Relaxed crystal structures

CaNiGa6 (P4/mmm), relaxed in r2SCAN:
{"group": "P4/mmm", "cell": {"a": 4.181, "c": 8.053}, "sites": [["Ca", "1a", 0, 0, 0], ["Ni", "1b", 0, 0, 0.5], ["Ga", "2h", 0.5, 0.5, 0.1497], ["Ga", "4i", 0, 0.5, 0.337]]}

Tm2Ni4Ga3 (Cmce), relaxed in r2SCAN:
{"group": "Cmce", "cell": {"a": 5.273, "b": 14.75, "c": 6.951}, "sites": [["Tm", "8f", 0, 0.1051, 0.4137], ["Ni", "8e", 0.25, 0.4299, 0.25], ["Ni", "8f", 0, 0.1721, 0.0113], ["Ga", "4a", 0, 0, 0], ["Ga", "8e", 0.25, 0.265, 0.25]]}

Mg2Ni4Ga3 (Cmce), relaxed in r2SCAN:
{"group": "Cmce", "cell": {"a": 5.172, "b": 14.194, "c": 6.787}, "sites": [["Mg", "8f", 0, 0.0955, 0.4031], ["Ni", "8e", 0.25, 0.4293, 0.25], ["Ni", "8f", 0, 0.1695, 0.0157], ["Ga", "4a", 0, 0, 0], ["Ga", "8e", 0.25, 0.2614, 0.25]]}
